Relaxed structures: P63/mmc Re(0001) on Pnma BaCu2Se2(001)

12 cells of Re(0001) on 2 of BaCu2Se2(001), with [1-210] along [010]; the film is strained by +1.2% and −0.2% in the plane and −0.2% along its normal. The learned potential PET-MAD placed the film on the substrate, for up to three pairs of terminations. DFT then relaxed up to 6 Å on each side of the interface, with the rest of the substrate held and the rest of the film rigid, and the same atoms of each slab alone.

The interface (Ba20Cu40Re72Se40), relaxed in r2SCAN+rVV10:
172
Lattice="8.3507 0 0 0 9.5107 0 0 0 51.84" pbc="T T F"
Se 3.129 9.407 6.635
Se 7.304 9.407 6.635
Ba 1.041 2.258 6.86
Ba 5.216 2.258 6.86
Ba 1.041 7.338 8.13
Ba 5.216 7.338 8.13
Se 3.132 4.642 8.217
Se 7.308 4.642 8.217
Cu 3.133 0.481 8.968
Cu 7.309 0.481 8.968
Cu 1.044 4.056 9.625
Cu 5.219 4.056 9.625
Se 1.045 1.542 9.785
Se 5.22 1.542 9.785
Se 3.132 7.985 10.525
Se 7.307 7.985 10.525
Cu 3.132 5.466 10.57
Cu 7.308 5.466 10.57
Cu 1.047 8.923 11.364
Cu 5.222 8.923 11.364
Se 1.044 4.961 11.945
Se 5.219 4.961 11.945
Ba 3.131 2.296 12.03
Ba 7.307 2.296 12.03
Ba 3.131 7.051 13.593
Ba 7.307 7.051 13.593
Se 1.044 0.206 13.678
Se 5.219 0.206 13.678
Cu 1.044 4.232 14.302
Cu 5.219 4.232 14.302
Cu 3.131 0.739 15.034
Cu 7.307 0.739 15.034
Se 3.131 3.241 15.079
Se 7.307 3.241 15.079
Se 1.044 6.269 15.92
Se 5.219 6.269 15.92
Cu 1.044 8.771 15.965
Cu 5.219 8.771 15.965
Cu 3.131 5.279 16.697
Cu 7.307 5.279 16.697
Se 3.131 9.305 17.321
Se 7.307 9.305 17.321
Ba 1.044 2.459 17.406
Ba 5.219 2.459 17.406
Ba 1.044 7.215 18.969
Ba 5.219 7.215 18.969
Se 3.131 4.549 19.053
Se 7.307 4.549 19.053
Cu 3.131 0.523 19.678
Cu 7.307 0.523 19.678
Cu 1.044 4.016 20.409
Cu 5.219 4.016 20.409
Se 1.044 1.514 20.455
Se 5.219 1.514 20.455
Cu 3.131 5.495 21.341
Cu 7.307 5.495 21.341
Se 3.131 7.997 21.296
Se 7.307 7.997 21.296
Cu 1.044 8.987 22.073
Cu 5.219 8.987 22.073
Se 1.044 4.961 22.697
Se 5.219 4.961 22.697
Ba 3.131 2.296 22.782
Ba 7.307 2.296 22.782
Ba 3.131 7.051 24.345
Ba 7.307 7.051 24.345
Se 1.044 0.206 24.429
Se 5.219 0.206 24.429
Cu 1.044 4.232 25.054
Cu 5.219 4.232 25.054
Cu 3.131 0.739 25.785
Cu 7.307 0.739 25.785
Se 3.131 3.241 25.831
Se 7.307 3.241 25.831
Se 1.044 6.269 26.671
Se 5.219 6.269 26.671
Cu 1.044 8.771 26.717
Cu 5.219 8.771 26.717
Cu 3.131 5.279 27.448
Cu 7.307 5.279 27.448
Se 7.28 9.332 28.025
Se 3.143 9.292 28.08
Ba 1.036 2.562 28.15
Ba 5.268 2.496 28.28
Ba 1.083 7.159 29.675
Ba 5.342 7.171 29.724
Se 3.177 4.538 29.818
Se 7.35 4.536 29.762
Cu 3.099 0.778 30.233
Se 0.633 0.934 30.856
Se 4.796 1.694 31.579
Cu 4.777 4.167 32.014
Cu 2.167 2.424 32.104
Cu 7.883 2.692 32.112
Cu 2.191 4.791 32.055
Cu 7.154 5.02 32.062
Cu 6.683 0.409 32.215
Se 3.313 7.092 32.199
Se 7.588 7.592 32.279
Cu 2.189 9.32 32.268
Re 0.745 3.73 34.181
Re 6.271 3.7 34.199
Re 4.856 6.034 34.219
Re 4.882 1.296 34.255
Re 3.467 3.622 34.253
Re 7.669 6.042 34.347
Re 2.096 6.073 34.313
Re 0.683 8.453 34.329
Re 2.085 1.271 34.411
Re 7.713 1.366 34.389
Re 3.458 8.415 34.354
Re 6.241 8.43 34.361
Re 3.497 5.261 36.349
Re 3.514 0.528 36.443
Re 6.265 0.516 36.425
Re 2.086 2.915 36.429
Re 4.882 2.871 36.386
Re 7.658 2.901 36.403
Re 6.261 5.241 36.376
Re 0.7 5.254 36.421
Re 2.095 7.64 36.437
Re 4.87 7.633 36.438
Re 7.649 7.642 36.435
Re 0.708 0.5 36.471
Re 2.1 1.276 38.727
Re 4.885 1.281 38.733
Re 7.659 1.276 38.714
Re 0.71 3.644 38.737
Re 3.497 3.648 38.704
Re 6.271 3.648 38.712
Re 2.099 6.024 38.708
Re 4.88 6.021 38.718
Re 7.665 6.026 38.707
Re 0.704 8.408 38.737
Re 3.492 8.407 38.726
Re 6.273 8.414 38.716
Re 0.706 0.492 40.884
Re 3.49 0.492 40.884
Re 6.273 0.492 40.884
Re 2.098 2.869 40.884
Re 4.881 2.869 40.884
Re 7.665 2.869 40.884
Re 0.706 5.247 40.884
Re 3.49 5.247 40.884
Re 6.273 5.247 40.884
Re 2.098 7.625 40.884
Re 4.881 7.625 40.884
Re 7.665 7.625 40.884
Re 2.096 1.276 43.141
Re 4.879 1.276 43.141
Re 7.663 1.276 43.141
Re 0.704 3.654 43.141
Re 3.487 3.654 43.141
Re 6.271 3.654 43.141
Re 2.096 6.032 43.141
Re 4.879 6.032 43.141
Re 7.663 6.032 43.141
Re 0.704 8.409 43.141
Re 3.487 8.409 43.141
Re 6.271 8.409 43.141
Re 0.704 0.493 45.248
Re 3.487 0.493 45.248
Re 6.271 0.493 45.248
Re 2.095 2.871 45.248
Re 4.879 2.871 45.248
Re 7.663 2.871 45.248
Re 0.704 5.248 45.248
Re 3.487 5.248 45.248
Re 6.271 5.248 45.248
Re 2.095 7.626 45.248
Re 4.879 7.626 45.248
Re 7.663 7.626 45.248

The strained slab of P63/mmc Re(0001) alone (Re72), relaxed in r2SCAN+rVV10:
72
Lattice="8.3507 0 0 0 9.5107 0 0 0 24" pbc="T T F"
Re 2.108 1.335 6.557
Re 4.892 1.335 6.557
Re 7.676 1.335 6.557
Re 0.717 3.713 6.557
Re 3.5 3.713 6.557
Re 6.284 3.713 6.557
Re 2.108 6.091 6.557
Re 4.892 6.091 6.557
Re 7.676 6.091 6.557
Re 0.717 8.469 6.557
Re 3.5 8.469 6.557
Re 6.284 8.469 6.557
Re 0.717 0.555 8.643
Re 3.501 0.555 8.643
Re 6.284 0.555 8.643
Re 2.109 2.932 8.643
Re 4.892 2.932 8.643
Re 7.676 2.932 8.643
Re 0.717 5.31 8.643
Re 3.501 5.31 8.643
Re 6.284 5.31 8.643
Re 2.109 7.688 8.643
Re 4.892 7.688 8.643
Re 7.676 7.688 8.643
Re 2.109 1.347 10.946
Re 4.892 1.347 10.946
Re 7.676 1.347 10.946
Re 0.717 3.725 10.946
Re 3.501 3.725 10.946
Re 6.284 3.725 10.946
Re 2.109 6.102 10.946
Re 4.892 6.102 10.946
Re 7.676 6.102 10.946
Re 0.717 8.48 10.946
Re 3.501 8.48 10.946
Re 6.284 8.48 10.946
Re 0.717 0.57 13.101
Re 3.501 0.57 13.101
Re 6.284 0.57 13.101
Re 2.109 2.947 13.101
Re 4.893 2.947 13.101
Re 7.676 2.947 13.101
Re 0.717 5.325 13.101
Re 3.501 5.325 13.101
Re 6.284 5.325 13.101
Re 2.109 7.703 13.101
Re 4.893 7.703 13.101
Re 7.676 7.703 13.101
Re 2.107 1.354 15.358
Re 4.89 1.354 15.358
Re 7.674 1.354 15.358
Re 0.715 3.732 15.358
Re 3.498 3.732 15.358
Re 6.282 3.732 15.358
Re 2.107 6.11 15.358
Re 4.89 6.11 15.358
Re 7.674 6.11 15.358
Re 0.715 8.488 15.358
Re 3.498 8.488 15.358
Re 6.282 8.488 15.358
Re 0.715 0.571 17.465
Re 3.498 0.571 17.465
Re 6.282 0.571 17.465
Re 2.106 2.949 17.465
Re 4.89 2.949 17.465
Re 7.674 2.949 17.465
Re 0.715 5.326 17.465
Re 3.498 5.326 17.465
Re 6.282 5.326 17.465
Re 2.106 7.704 17.465
Re 4.89 7.704 17.465
Re 7.674 7.704 17.465

The interface (Ba20Cu40Re72Se40), relaxed in r2SCAN+rVV10:
172
Lattice="8.3507 0 0 0 9.5107 0 0 0 51.84" pbc="T T F"
Se 1.049 6.055 6.504
Se 5.224 6.055 6.504
Cu 1.041 8.428 6.998
Cu 5.216 8.428 6.998
Cu 3.136 5.602 7.471
Cu 7.311 5.602 7.471
Se 3.13 9.509 7.754
Se 7.306 9.509 7.754
Ba 1.042 2.58 8.005
Ba 5.218 2.58 8.005
Se 3.135 4.534 9.697
Se 7.31 4.534 9.697
Ba 1.044 7.178 9.679
Ba 5.22 7.178 9.679
Cu 3.132 0.508 10.145
Cu 7.307 0.508 10.145
Se 1.044 1.477 11.022
Se 5.219 1.477 11.022
Cu 1.047 3.968 11.032
Cu 5.222 3.968 11.032
Cu 3.131 5.495 11.945
Cu 7.307 5.495 11.945
Se 3.131 7.997 11.899
Se 7.307 7.997 11.899
Cu 1.044 8.987 12.676
Cu 5.219 8.987 12.676
Se 1.044 4.961 13.301
Se 5.219 4.961 13.301
Ba 3.131 2.296 13.386
Ba 7.307 2.296 13.386
Ba 3.131 7.051 14.949
Ba 7.307 7.051 14.949
Se 1.044 0.206 15.033
Se 5.219 0.206 15.033
Cu 1.044 4.232 15.658
Cu 5.219 4.232 15.658
Cu 3.131 0.739 16.389
Cu 7.307 0.739 16.389
Se 3.131 3.241 16.435
Se 7.307 3.241 16.435
Se 1.044 6.269 17.275
Se 5.219 6.269 17.275
Cu 1.044 8.771 17.321
Cu 5.219 8.771 17.321
Cu 3.131 5.279 18.052
Cu 7.307 5.279 18.052
Se 3.131 9.305 18.677
Se 7.307 9.305 18.677
Ba 1.044 2.459 18.761
Ba 5.219 2.459 18.761
Ba 1.044 7.215 20.324
Ba 5.219 7.215 20.324
Se 3.131 4.549 20.409
Se 7.307 4.549 20.409
Cu 3.131 0.523 21.034
Cu 7.307 0.523 21.034
Se 1.044 1.514 21.81
Se 5.219 1.514 21.81
Cu 1.044 4.016 21.765
Cu 5.219 4.016 21.765
Cu 3.131 5.495 22.697
Cu 7.307 5.495 22.697
Se 3.131 7.997 22.651
Se 7.307 7.997 22.651
Cu 1.044 8.987 23.428
Cu 5.219 8.987 23.428
Ba 3.131 2.296 24.137
Ba 7.307 2.296 24.137
Se 1.044 4.961 24.053
Se 5.219 4.961 24.053
Ba 3.131 7.051 25.7
Ba 7.307 7.051 25.7
Se 1.044 0.206 25.785
Se 5.219 0.206 25.785
Cu 1.044 4.232 26.409
Cu 5.219 4.232 26.409
Cu 3.131 0.739 27.141
Cu 7.307 0.739 27.141
Se 3.131 3.241 27.186
Se 7.307 3.241 27.186
Se 1.047 6.336 28.027
Se 5.218 6.278 27.999
Cu 1.046 8.828 28.12
Cu 5.22 8.797 28.119
Cu 3.111 5.321 28.792
Cu 7.329 5.322 28.773
Ba 5.22 2.509 29.386
Ba 1.048 2.504 29.489
Se 3.172 9.35 29.529
Se 7.266 9.352 29.529
Se 3.104 4.609 31.078
Se 7.359 4.612 31.058
Ba 5.222 7.103 31.101
Ba 1.044 7.32 31.165
Cu 3.41 -0.001 32.199
Cu 7.008 0.013 32.197
Cu 5.264 4.112 32.304
Se 1.033 1.233 32.413
Se 5.2 1.745 32.375
Cu 1.046 4.316 32.435
Re 5.208 0.288 34.376
Re 2.469 5.184 34.446
Re 7.943 5.184 34.438
Re 3.784 7.571 34.443
Re 6.63 7.571 34.443
Re 2.379 0.434 34.5
Re 8.035 0.434 34.501
Re 1.032 2.754 34.506
Re 3.836 2.833 34.472
Re 6.58 2.829 34.474
Re 5.201 5.27 34.54
Re 1.031 7.513 34.541
Re 5.207 2.006 36.52
Re 1.031 4.423 36.541
Re 2.416 2.022 36.597
Re 7.999 2.022 36.599
Re 3.813 4.385 36.581
Re 6.6 4.386 36.576
Re 2.433 6.768 36.586
Re 5.207 6.786 36.6
Re 7.98 6.767 36.584
Re 1.032 9.148 36.6
Re 3.82 9.146 36.583
Re 6.595 9.146 36.583
Re 2.429 0.402 38.881
Re 5.207 0.407 38.886
Re 7.985 0.402 38.882
Re 1.032 2.783 38.877
Re 3.825 2.782 38.879
Re 6.59 2.782 38.878
Re 2.42 5.153 38.888
Re 5.207 5.159 38.883
Re 7.994 5.153 38.888
Re 1.032 7.524 38.878
Re 3.81 7.534 38.892
Re 6.605 7.534 38.891
Re 2.424 1.996 41.048
Re 5.207 1.996 41.048
Re 7.991 1.996 41.048
Re 1.032 4.374 41.048
Re 3.816 4.374 41.048
Re 6.599 4.374 41.048
Re 2.424 6.752 41.048
Re 5.207 6.752 41.048
Re 7.991 6.752 41.048
Re 1.032 9.129 41.048
Re 3.816 9.129 41.048
Re 6.599 9.129 41.048
Re 2.421 0.403 43.305
Re 5.205 0.403 43.305
Re 7.989 0.403 43.305
Re 1.03 2.781 43.305
Re 3.813 2.781 43.305
Re 6.597 2.781 43.305
Re 2.421 5.159 43.305
Re 5.205 5.159 43.305
Re 7.989 5.159 43.305
Re 1.03 7.536 43.305
Re 3.813 7.536 43.305
Re 6.597 7.536 43.305
Re 2.421 1.998 45.412
Re 5.205 1.998 45.412
Re 7.988 1.998 45.412
Re 1.029 4.375 45.412
Re 3.813 4.375 45.412
Re 6.597 4.375 45.412
Re 2.421 6.753 45.412
Re 5.205 6.753 45.412
Re 7.988 6.753 45.412
Re 1.029 9.131 45.412
Re 3.813 9.131 45.412
Re 6.597 9.131 45.412
